Relaxed structures: I4/mmm MoSi2(001) on P42/mnm GeO2(100)

4 cells of MoSi2(001) on 3 of GeO2(100), with [110] along [010]; the film is strained by −2.7% and −4.6% in the plane and +2.0% along its normal. The learned potential PET-MAD placed the film on the substrate, for up to three pairs of terminations. DFT then relaxed up to 6 Å on each side of the interface, with the rest of the substrate held and the rest of the film rigid, and the same atoms of each slab alone.

The interface (24 Ge, 12 Mo, 48 O and 24 Si atoms), relaxed in r2SCAN+rVV10:
108
Lattice="0 4.3996 0 -8.6258 0 0 0 0 43.2" pbc="T T F"
O -5.751 1.603 6.723
O -2.876 1.603 6.723
O -0.001 1.603 6.723
Ge -7.189 2.125 7.695
Ge -4.314 2.125 7.695
Ge -1.438 2.125 7.695
O -5.75 3.203 8.466
O -2.875 3.203 8.466
O 0 3.203 8.466
O -7.188 0.923 9.08
O -4.313 0.923 9.08
O -1.438 0.923 9.08
Ge -5.75 0.002 9.894
Ge -2.875 0.002 9.894
Ge 0 0.002 9.894
O -7.188 3.545 10.738
O -4.312 3.545 10.738
O -1.437 3.545 10.738
O -5.751 1.345 11.246
O -2.875 1.345 11.246
O 0 1.345 11.246
Ge -7.188 2.2 12.097
Ge -4.313 2.2 12.097
Ge -1.438 2.2 12.097
O -5.751 3.055 12.952
O -2.875 3.055 12.952
O 0 3.055 12.952
O -7.188 0.856 13.441
O -4.313 0.856 13.441
O -1.438 0.856 13.441
Ge -5.751 0 14.296
Ge -2.875 0 14.296
Ge 0 0 14.296
O -7.188 3.544 15.152
O -4.313 3.544 15.152
O -1.438 3.544 15.152
O -5.751 1.344 15.64
O -2.875 1.344 15.64
O 0 1.344 15.64
Ge -7.188 2.2 16.496
Ge -4.313 2.2 16.496
Ge -1.438 2.2 16.496
O -5.751 3.055 17.352
O -2.875 3.055 17.352
O 0 3.055 17.352
O -7.188 0.856 17.84
O -4.313 0.856 17.84
O -1.438 0.856 17.84
Ge -5.751 0 18.696
Ge -2.875 0 18.696
Ge 0 0 18.696
O -1.438 3.538 19.53
O -7.172 3.538 19.56
O -4.329 3.539 19.561
O -8.62 1.338 20.064
O -5.751 1.307 20.081
O -2.88 1.337 20.066
Ge -7.191 2.205 20.895
Ge -4.31 2.205 20.894
Ge -1.437 2.23 20.885
O -8.623 3.181 21.668
O -2.878 3.181 21.666
O -5.75 2.948 21.895
O -1.438 1.051 22.305
O -7.268 1.074 22.439
O -4.234 1.074 22.439
Ge -2.872 4.364 23.039
Ge -0.004 4.364 23.039
Ge -5.751 1.802 23.461
O -1.438 3.825 24.002
O -7.475 3.608 24.193
O -4.026 3.608 24.192
Si -7.65 3.631 25.869
Si -3.851 3.631 25.869
Si -1.437 1.447 26.045
Si -5.75 1.47 25.995
Mo -7.92 1.433 27.144
Mo -3.58 1.433 27.144
Mo -1.437 3.641 27.418
Mo -5.75 3.635 27.451
Si -5.75 1.441 28.646
Si -1.437 1.442 28.628
Si -7.933 3.641 28.626
Si -3.567 3.641 28.626
Si -7.905 1.44 29.979
Si -3.595 1.44 29.979
Si -5.75 3.64 29.972
Si -1.437 3.641 29.954
Mo -5.75 1.44 31.296
Mo -1.437 1.44 31.296
Mo -7.907 3.639 31.296
Mo -3.594 3.639 31.296
Si -7.906 1.439 32.6
Si -3.593 1.439 32.6
Si -5.749 3.638 32.6
Si -1.436 3.638 32.6
Si -5.748 1.439 33.928
Si -1.435 1.439 33.928
Si -7.904 3.638 33.928
Si -3.591 3.638 33.928
Mo -7.905 1.439 35.179
Mo -3.592 1.439 35.179
Mo -5.748 3.639 35.179
Mo -1.435 3.639 35.179
Si -5.746 1.44 36.52
Si -1.433 1.44 36.52
Si -7.902 3.64 36.52
Si -3.59 3.64 36.52

The strained slab of I4/mmm MoSi2(001) alone (12 Mo and 24 Si atoms), relaxed in r2SCAN+rVV10:
36
Lattice="0 4.3996 0 -8.6258 0 0 0 0 24" pbc="T T F"
Si -5.75 1.589 6.747
Si -1.437 1.589 6.747
Si -7.907 3.789 6.748
Si -3.594 3.789 6.748
Mo -7.907 1.589 8.055
Mo -3.594 1.589 8.055
Mo -5.75 3.789 8.055
Mo -1.437 3.789 8.055
Si -5.75 1.589 9.336
Si -1.437 1.589 9.336
Si -7.907 3.789 9.336
Si -3.594 3.789 9.336
Si -7.907 1.589 10.654
Si -3.594 1.589 10.654
Si -5.75 3.789 10.654
Si -1.438 3.789 10.654
Mo -5.75 1.589 12.001
Mo -1.438 1.589 12.001
Mo -7.907 3.789 12.001
Mo -3.594 3.789 12.001
Si -7.906 1.588 13.305
Si -3.593 1.588 13.305
Si -5.75 3.788 13.305
Si -1.437 3.788 13.305
Si -5.748 1.588 14.633
Si -1.435 1.588 14.633
Si -7.905 3.788 14.633
Si -3.592 3.788 14.633
Mo -7.905 1.589 15.883
Mo -3.592 1.589 15.883
Mo -5.749 3.788 15.883
Mo -1.436 3.788 15.883
Si -5.746 1.589 17.224
Si -1.433 1.589 17.224
Si -7.903 3.789 17.224
Si -3.59 3.789 17.224
